Relaxed structures from a DFT study of MeOH adsorbed on aminated monoclinic HfO2(001), with 3.8 bridging NH2 and 3.8 bridging OH per nm²

They can include metastable forms and reference structures, such as a clean host or a free molecule. Learned potentials proposed many of the starting structures, and made any amorphous part.

A slab (CH28Hf32N8O65), relaxed in r2SCAN+rVV10 with the first 40 atoms held:
134
Lattice="10.179 0 0 0 10.3684 0 0 0 29" pbc="T T F"
H 4.284 1.05 5.001
H 9.373 1.047 5
H 4.287 6.232 5
H 9.374 6.232 5.001
H 3.098 2.048 5.49
H 8.188 2.046 5.488
H 3.101 7.231 5.486
H 8.187 7.23 5.488
N 3.767 1.36 5.815
N 8.857 1.359 5.814
N 3.769 6.543 5.813
N 8.856 6.543 5.814
O 4.429 3.962 6.258
O 9.518 3.962 6.258
O 4.428 9.146 6.258
O 9.518 9.146 6.258
H 0.518 0.019 6.366
H 5.608 0.019 6.365
H 0.519 5.203 6.365
H 5.607 5.203 6.369
O 1.145 0.739 6.639
O 6.234 0.739 6.64
O 1.146 5.925 6.638
O 6.234 5.923 6.642
Hf 2.993 4.974 7.156
Hf 8.082 4.974 7.157
Hf 2.992 10.159 7.157
Hf 8.082 10.158 7.157
Hf 5.071 2.413 7.383
Hf 10.161 2.412 7.382
Hf 5.071 7.597 7.383
Hf 10.16 7.596 7.383
O 1.775 3.385 7.637
O 6.864 3.384 7.637
O 1.775 8.568 7.637
O 6.864 8.569 7.637
O 3.574 1.24 8.471
O 8.664 1.239 8.471
O 3.574 6.424 8.47
O 8.663 6.423 8.471
O 4.037 3.897 8.772
O 9.129 3.896 8.771
O 4.036 9.081 8.778
O 9.131 9.082 8.775
O 0.784 1.687 9.329
O 5.869 1.694 9.329
O 0.782 6.873 9.326
O 5.87 6.879 9.328
Hf 2.465 2.777 9.657
Hf 7.555 2.774 9.653
Hf 2.46 7.964 9.661
Hf 7.554 7.961 9.654
Hf 4.698 0.223 10.109
Hf 9.795 0.219 10.116
Hf 4.694 5.41 10.107
Hf 9.787 5.406 10.106
O 1.316 4.295 10.37
O 6.411 4.306 10.354
O 1.324 9.483 10.383
O 6.417 9.493 10.356
O 3.123 6.522 11.049
O 8.219 6.518 11.041
O 3.125 1.333 11.056
O 8.221 1.331 11.052
O 3.619 3.842 11.324
O 8.711 3.836 11.322
O 3.627 9.031 11.344
O 8.719 9.023 11.331
O 0.343 0.867 12.028
O 5.432 0.864 12.005
O 5.421 6.049 12.007
O 0.341 6.054 12.008
Hf 7.143 4.955 12.25
Hf 2.056 4.948 12.267
Hf 2.072 10.139 12.297
Hf 7.142 10.125 12.262
Hf 4.28 2.391 12.715
Hf 9.367 2.396 12.716
Hf 4.282 7.59 12.726
Hf 9.392 7.589 12.716
O 0.873 3.473 13.039
O 5.978 3.473 13.013
O 0.91 8.647 13.038
O 6.012 8.607 12.988
O 2.703 1.288 13.64
O 7.781 1.274 13.621
O 2.702 6.463 13.614
O 7.816 6.456 13.599
O 3.176 3.939 13.889
O 8.268 3.942 13.883
O 3.207 9.143 13.946
O 8.287 9.128 13.901
O 4.969 1.817 14.69
O 4.979 6.963 14.729
O 10.06 6.996 14.748
O 10 1.831 14.768
Hf 6.758 2.769 14.945
Hf 6.781 7.898 14.949
Hf 1.651 2.756 14.982
Hf 1.687 7.954 14.989
Hf 8.812 0.209 15.238
Hf 3.745 5.386 15.218
Hf 8.854 5.387 15.214
Hf 3.752 0.267 15.327
O 5.612 9.552 15.579
O 5.614 4.438 15.684
O 0.528 4.458 15.713
O 0.488 9.632 15.68
H 6.239 10.258 15.869
H 1.113 0.001 15.952
H 1.156 5.178 15.995
H 6.24 5.155 15.974
O 2.192 1.206 16.142
O 2.327 6.41 16.142
O 7.416 6.379 16.134
O 7.309 1.196 16.157
N 2.99 3.793 16.538
N 8.079 3.79 16.53
N 2.956 9.008 16.596
N 8.055 8.988 16.556
H 3.667 3.099 16.843
H 8.756 3.103 16.841
H 3.604 8.296 16.912
H 8.731 8.3 16.868
H 5.774 1.186 17.136
O 4.796 1.171 17.272
H 2.473 4.081 17.36
H 7.568 4.093 17.351
H 7.509 9.246 17.369
H 2.401 9.277 17.401
C 4.471 0.766 18.602
H 3.393 0.876 18.706
H 4.749 10.092 18.775
H 4.976 1.412 19.324

A slab (CH28Hf32N8O65), relaxed in r2SCAN+rVV10 with the first 40 atoms held:
134
Lattice="10.179 0 0 0 10.3684 0 0 0 29" pbc="T T F"
H 4.284 1.05 5.001
H 9.373 1.047 5
H 4.287 6.232 5
H 9.374 6.232 5.001
H 3.098 2.048 5.49
H 8.188 2.046 5.488
H 3.101 7.231 5.486
H 8.187 7.23 5.488
N 3.767 1.36 5.815
N 8.857 1.359 5.814
N 3.769 6.543 5.813
N 8.856 6.543 5.814
O 4.429 3.962 6.258
O 9.518 3.962 6.258
O 4.428 9.146 6.258
O 9.518 9.146 6.258
H 0.518 0.019 6.366
H 5.608 0.019 6.365
H 0.519 5.203 6.365
H 5.607 5.203 6.369
O 1.145 0.739 6.639
O 6.234 0.739 6.64
O 1.146 5.925 6.638
O 6.234 5.923 6.642
Hf 2.993 4.974 7.156
Hf 8.082 4.974 7.157
Hf 2.992 10.159 7.157
Hf 8.082 10.158 7.157
Hf 5.071 2.413 7.383
Hf 10.161 2.412 7.382
Hf 5.071 7.597 7.383
Hf 10.16 7.596 7.383
O 1.775 3.385 7.637
O 6.864 3.384 7.637
O 1.775 8.568 7.637
O 6.864 8.569 7.637
O 3.574 1.24 8.471
O 8.664 1.239 8.471
O 3.574 6.424 8.47
O 8.663 6.423 8.471
O 4.038 3.897 8.773
O 9.128 3.897 8.773
O 4.041 9.082 8.774
O 9.126 9.081 8.777
O 0.781 1.69 9.327
O 5.873 1.689 9.329
O 0.782 6.875 9.327
O 5.871 6.875 9.328
Hf 2.464 2.775 9.655
Hf 7.555 2.776 9.657
Hf 2.464 7.96 9.654
Hf 7.55 7.963 9.66
Hf 4.704 0.22 10.113
Hf 9.787 0.223 10.11
Hf 4.696 5.407 10.108
Hf 9.785 5.408 10.109
O 1.319 4.301 10.364
O 6.407 4.297 10.367
O 1.321 9.486 10.362
O 6.414 9.485 10.38
O 3.132 1.332 11.046
O 3.128 6.518 11.044
O 8.215 6.521 11.046
O 8.214 1.333 11.057
O 3.621 3.84 11.328
O 8.711 3.839 11.326
O 3.627 9.023 11.328
O 8.715 9.029 11.342
O 0.342 0.868 12.006
O 5.432 0.867 12.023
O 0.334 6.053 12.013
O 5.431 6.054 12.009
Hf 2.05 4.948 12.263
Hf 7.147 4.948 12.263
Hf 2.055 10.129 12.262
Hf 7.157 10.139 12.291
Hf 4.279 2.398 12.716
Hf 9.374 2.394 12.722
Hf 4.292 7.584 12.716
Hf 9.375 7.593 12.724
O 0.888 3.469 13.027
O 5.97 3.473 13.035
O 0.905 8.633 13.016
O 5.994 8.646 13.032
O 2.699 1.272 13.609
O 7.795 1.283 13.643
O 2.716 6.456 13.606
O 7.796 6.464 13.608
O 3.18 3.934 13.899
O 8.269 3.94 13.891
O 3.192 9.119 13.893
O 8.295 9.138 13.936
O 4.938 1.824 14.747
O 10.054 1.812 14.714
O 4.964 6.992 14.747
O 10.059 6.988 14.746
Hf 1.674 2.749 14.98
Hf 6.747 2.76 14.976
Hf 1.687 7.921 14.967
Hf 6.77 7.943 14.978
Hf 3.745 0.207 15.219
Hf 3.755 5.387 15.221
Hf 8.838 5.394 15.212
Hf 8.852 0.242 15.304
O 0.52 4.441 15.689
O 5.615 4.451 15.708
O 0.534 9.6 15.651
O 5.598 9.626 15.678
H 1.145 5.16 15.978
H 6.242 5.174 15.986
H 1.146 10.321 15.957
H 6.219 10.363 15.955
O 2.305 1.21 16.14
O 2.317 6.392 16.136
O 7.404 6.399 16.133
O 7.289 1.205 16.152
N 8.085 3.804 16.537
N 2.988 8.987 16.548
N 2.982 3.81 16.555
N 8.042 8.98 16.577
H 8.812 3.165 16.838
H 3.645 3.114 16.876
H 3.663 8.296 16.854
H 8.696 8.268 16.879
O 9.48 1.106 17.442
H 2.462 4.118 17.368
H 7.58 4.099 17.365
H 7.481 9.22 17.386
H 2.458 9.257 17.367
H 8.531 1.175 17.653
H 1.099 0.609 18.231
C 0.049 0.466 18.48
H 9.994 9.768 18.525
H 10.013 0.938 19.44

A slab (CH28Hf32N8O65), relaxed in r2SCAN+rVV10 with the first 40 atoms held:
134
Lattice="10.179 0 0 0 10.3684 0 0 0 29" pbc="T T F"
H 4.284 1.05 5.001
H 9.373 1.047 5
H 4.287 6.232 5
H 9.374 6.232 5.001
H 3.098 2.048 5.49
H 8.188 2.046 5.488
H 3.101 7.231 5.486
H 8.187 7.23 5.488
N 3.767 1.36 5.815
N 8.857 1.359 5.814
N 3.769 6.543 5.813
N 8.856 6.543 5.814
O 4.429 3.962 6.258
O 9.518 3.962 6.258
O 4.428 9.146 6.258
O 9.518 9.146 6.258
H 0.518 0.019 6.366
H 5.608 0.019 6.365
H 0.519 5.203 6.365
H 5.607 5.203 6.369
O 1.145 0.739 6.639
O 6.234 0.739 6.64
O 1.146 5.925 6.638
O 6.234 5.923 6.642
Hf 2.993 4.974 7.156
Hf 8.082 4.974 7.157
Hf 2.992 10.159 7.157
Hf 8.082 10.158 7.157
Hf 5.071 2.413 7.383
Hf 10.161 2.412 7.382
Hf 5.071 7.597 7.383
Hf 10.16 7.596 7.383
O 1.775 3.385 7.637
O 6.864 3.384 7.637
O 1.775 8.568 7.637
O 6.864 8.569 7.637
O 3.574 1.24 8.471
O 8.664 1.239 8.471
O 3.574 6.424 8.47
O 8.663 6.423 8.471
O 4.042 3.898 8.775
O 9.126 3.896 8.778
O 4.04 9.081 8.771
O 9.127 9.08 8.772
O 0.781 1.694 9.327
O 5.872 1.69 9.327
O 0.78 6.877 9.328
O 5.873 6.873 9.331
Hf 2.465 2.776 9.654
Hf 7.55 2.78 9.661
Hf 2.465 7.958 9.653
Hf 7.554 7.961 9.657
Hf 4.698 0.222 10.106
Hf 9.784 0.225 10.107
Hf 4.706 5.404 10.116
Hf 9.788 5.407 10.109
O 1.327 4.308 10.356
O 6.414 4.3 10.383
O 1.322 9.489 10.355
O 6.406 9.48 10.369
O 3.13 1.333 11.041
O 8.213 1.338 11.049
O 3.131 6.515 11.051
O 8.215 6.518 11.056
O 3.63 3.838 11.33
O 8.717 3.846 11.344
O 3.622 9.02 11.322
O 8.709 9.026 11.324
O 0.332 0.865 12.007
O 5.431 0.87 12.009
O 0.343 6.048 12.005
O 5.433 6.051 12.029
Hf 2.054 10.139 12.249
Hf 2.053 4.941 12.262
Hf 7.162 4.955 12.297
Hf 7.146 10.132 12.267
Hf 4.303 2.405 12.716
Hf 9.372 2.405 12.726
Hf 4.277 7.58 12.716
Hf 9.37 7.575 12.715
O 0.922 3.423 12.988
O 6 3.463 13.037
O 0.888 8.657 13.013
O 5.963 8.656 13.038
O 2.727 1.272 13.599
O 7.792 1.278 13.614
O 2.692 6.458 13.621
O 7.793 6.472 13.64
O 3.197 3.943 13.901
O 8.296 3.959 13.946
O 3.179 9.126 13.883
O 8.266 9.123 13.89
O 4.971 1.812 14.748
O 10.068 1.778 14.728
O 10.058 7.001 14.69
O 4.911 7.016 14.768
Hf 1.692 2.713 14.948
Hf 1.67 7.953 14.944
Hf 6.777 2.769 14.989
Hf 6.74 7.939 14.982
Hf 3.765 0.202 15.214
Hf 8.835 0.201 15.218
Hf 3.723 5.393 15.237
Hf 8.841 5.451 15.327
O 0.522 4.366 15.58
O 5.578 4.448 15.679
O 0.525 9.621 15.684
O 5.618 9.643 15.713
H 1.15 5.073 15.869
H 6.202 5.185 15.952
H 1.15 10.339 15.974
H 6.246 10.362 15.994
O 2.327 1.195 16.134
O 7.416 1.225 16.142
O 7.281 6.39 16.142
O 2.219 6.38 16.156
N 2.99 8.974 16.53
N 8.08 8.977 16.538
N 2.966 3.804 16.555
N 8.045 3.823 16.596
H 3.667 8.287 16.841
H 8.756 8.283 16.844
H 3.642 3.116 16.867
H 8.693 3.111 16.912
H 0.683 6.371 17.133
O 9.885 6.354 17.274
H 2.421 4.062 17.369
H 7.49 4.092 17.4
H 2.479 9.277 17.351
H 7.562 9.265 17.36
C 9.573 5.933 18.602
H 8.496 6.036 18.717
H 9.857 4.889 18.759
H 10.082 6.571 19.326
